Relaxed structures: I4/mcm Ir3Si(101) on Fddd TiSi2(001)

3 cells of Ir3Si(101) on 4 of TiSi2(001), with [1-3-1] along [110]; the film is strained by +4.9% and +0.3% in the plane and −2.4% along its normal. The learned potential PET-MAD placed the film on the substrate, for up to three pairs of terminations. DFT then relaxed up to 6 Å on each side of the interface, with the rest of the substrate held and the rest of the film rigid, and the same atoms of each slab alone.

The interface (54 Ir, 66 Si and 24 Ti atoms), relaxed in r2SCAN+rVV10:
144
Lattice="9.513 0 0 4.7149 8.2623 0 0 0 38.4" pbc="T T F"
Ti 7.11 4.13 7.45
Ti 11.866 4.13 7.45
Ti 9.467 8.261 7.45
Ti 14.224 8.261 7.45
Si 2.381 1.488 7.472
Si 7.138 1.488 7.472
Si 4.732 2.642 7.474
Si 9.489 2.642 7.474
Si 4.739 5.619 7.472
Si 9.495 5.619 7.472
Si 7.09 6.773 7.474
Si 11.846 6.773 7.474
Ti 2.377 -0.001 9.553
Ti 7.134 -0.001 9.553
Si 4.777 1.376 9.58
Si 9.534 1.376 9.58
Si 2.334 2.752 9.579
Si 7.091 2.752 9.579
Ti 4.735 4.131 9.553
Ti 9.491 4.131 9.553
Si 7.135 5.507 9.58
Si 11.891 5.507 9.58
Si 4.692 6.883 9.579
Si 9.448 6.883 9.579
Si 1.158 0.661 11.685
Si 5.915 0.661 11.685
Ti 3.556 2.065 11.688
Ti 8.313 2.065 11.688
Si 5.951 3.47 11.685
Si 10.708 3.47 11.685
Si 3.515 4.792 11.685
Si 8.272 4.792 11.685
Ti 5.913 6.197 11.688
Ti 10.67 6.197 11.688
Si 8.309 7.601 11.685
Si 13.065 7.601 11.685
Si 3.535 0.649 13.809
Si 8.252 0.669 13.806
Ti 5.936 2.061 13.822
Ti 10.687 2.062 13.793
Si 3.593 3.457 13.808
Si 8.334 3.47 13.809
Si 5.886 4.782 13.809
Si 10.638 4.797 13.797
Ti 8.297 6.191 13.797
Ti 13.031 6.196 13.801
Si 5.926 7.599 13.799
Si 10.688 7.601 13.83
Ti 9.483 0.006 15.914
Si 2.4 1.406 15.905
Si 9.439 2.706 15.906
Ti 11.862 4.13 15.904
Si 9.511 5.518 15.934
Si 4.754 5.563 15.897
Si 7.074 6.856 15.9
Si 7.144 1.396 16.006
Si 4.712 2.718 15.984
Ti 7.104 4.119 15.955
Si 11.82 6.844 15.957
Ti 9.464 8.26 16.004
Ti 2.461 0.022 18.006
Ti 4.785 4.202 18.029
Si 7.002 5.584 18.023
Si 9.522 1.365 18.146
Si 2.384 2.754 18.051
Ti 9.539 4.084 18.058
Si 12.004 5.428 18.076
Si 9.392 6.8 18.069
Si 4.875 6.946 18.066
Ti 11.87 8.145 18.101
Si 4.771 1.388 18.204
Si 7.298 2.778 18.182
Ir 10.578 5.796 19.854
Ir 1.033 0.161 20.027
Ir 5.802 2.818 19.961
Ir 7.851 6.554 20.034
Ir 3.069 3.727 20.134
Ir 3.737 6.459 20.083
Ir 7.939 1.017 20.213
Ir 3.591 1.006 20.379
Si 10.458 2.524 20.379
Ir 8.392 3.752 20.433
Si 5.815 5.172 20.374
Si 10.413 8.077 20.449
Ir 10.656 4.095 22.115
Ir 5.86 6.771 22.117
Ir 5.926 1.302 22.2
Si 3.906 2.612 22.292
Si 8.613 5.309 22.305
Si 13.337 8.029 22.256
Ir 1.635 1.259 22.42
Ir 6.339 3.983 22.412
Ir 11.151 6.776 22.367
Ir 8.495 7.736 22.627
Ir 8.523 2.253 22.721
Ir 3.729 5.029 22.656
Ir 7.337 0.3 24.218
Ir 2.554 3.076 24.203
Ir 7.285 5.827 24.202
Ir 9.488 4.158 24.533
Si 11.728 5.428 24.528
Ir 4.723 6.888 24.541
Si 6.968 8.191 24.509
Ir 4.733 1.37 24.552
Si 6.981 2.66 24.552
Ir 9.865 1.418 24.845
Ir 5.095 4.172 24.845
Ir 9.837 6.926 24.845
Ir 2.711 1.445 26.329
Ir 7.453 4.199 26.329
Ir 12.196 6.953 26.329
Ir 7.76 1.485 26.609
Ir 2.99 4.239 26.609
Ir 7.732 6.994 26.609
Si 5.587 0.19 26.653
Si 10.33 2.944 26.653
Si 5.559 5.698 26.653
Ir 5.142 2.581 26.991
Ir 9.885 5.335 26.991
Ir 5.114 8.089 26.991
Ir 4.029 0.509 28.471
Ir 8.772 3.263 28.471
Ir 4.002 6.017 28.471
Ir 1.46 1.623 28.71
Ir 6.202 4.377 28.71
Ir 10.945 7.131 28.71
Si 8.445 0.129 28.92
Si 3.674 2.884 28.92
Si 8.417 5.638 28.92
Ir 6.581 1.667 29.009
Ir 11.324 4.421 29.009
Ir 6.554 7.176 29.009
Ir 8.885 1.738 30.669
Ir 4.115 4.492 30.669
Ir 8.857 7.246 30.669
Ir 4.628 1.738 30.86
Ir 9.37 4.492 30.86
Ir 4.6 7.247 30.86
Si 2.007 0.264 30.982
Ir 2.044 2.646 31.013
Si 6.75 3.018 30.982
Ir 6.787 5.4 31.013
Si 11.492 5.772 30.982
Ir 11.529 8.154 31.013

The strained slab of I4/mcm Ir3Si(101) alone (54 Ir and 18 Si atoms), relaxed in r2SCAN+rVV10:
72
Lattice="9.513 0 0 4.7149 8.2623 0 0 0 24" pbc="T T F"
Ir 0.999 0.197 6.546
Ir 5.741 2.951 6.546
Ir 10.484 5.705 6.546
Si 10.592 2.578 6.59
Si 5.822 5.332 6.59
Si 10.564 8.086 6.59
Ir 7.948 1.095 6.726
Ir 3.178 3.85 6.726
Ir 7.921 6.604 6.726
Ir 3.638 1.078 6.949
Ir 8.38 3.832 6.949
Ir 13.123 6.586 6.949
Ir 5.928 1.212 8.538
Ir 10.67 3.966 8.538
Ir 5.9 6.72 8.538
Si 4.058 2.699 8.717
Si 8.8 5.453 8.717
Si 13.543 8.207 8.717
Ir 1.536 1.255 8.836
Ir 6.278 4.009 8.836
Ir 11.021 6.763 8.836
Ir 8.469 2.32 9.121
Ir 3.698 5.074 9.121
Ir 8.441 7.828 9.121
Ir 7.34 0.281 10.59
Ir 2.569 3.035 10.59
Ir 7.312 5.789 10.59
Ir 4.725 1.364 10.944
Si 6.928 2.66 10.943
Ir 9.467 4.118 10.944
Si 11.67 5.414 10.943
Ir 4.697 6.873 10.944
Si 6.9 8.168 10.943
Ir 9.827 1.404 11.264
Ir 5.057 4.158 11.264
Ir 9.8 6.912 11.264
Ir 2.673 1.431 12.748
Ir 7.415 4.185 12.748
Ir 12.158 6.939 12.748
Ir 7.722 1.471 13.027
Ir 2.952 4.225 13.027
Ir 7.695 6.979 13.027
Si 5.549 0.176 13.072
Si 10.292 2.93 13.072
Si 5.522 5.684 13.072
Ir 5.104 2.567 13.41
Ir 9.847 5.321 13.41
Ir 5.076 8.075 13.41
Ir 3.992 0.495 14.89
Ir 8.734 3.249 14.89
Ir 3.964 6.003 14.89
Ir 1.422 1.608 15.129
Ir 6.164 4.362 15.129
Ir 10.907 7.117 15.129
Si 8.407 0.115 15.339
Si 3.636 2.869 15.339
Si 8.379 5.623 15.339
Ir 6.543 1.653 15.428
Ir 11.286 4.407 15.428
Ir 6.516 7.161 15.428
Ir 8.847 1.724 17.088
Ir 4.077 4.478 17.088
Ir 8.819 7.232 17.088
Ir 4.59 1.724 17.279
Ir 9.332 4.478 17.279
Ir 4.562 7.232 17.279
Si 1.969 0.249 17.401
Ir 2.006 2.632 17.432
Si 6.712 3.003 17.401
Ir 6.749 5.386 17.432
Si 11.454 5.757 17.401
Ir 11.491 8.14 17.432
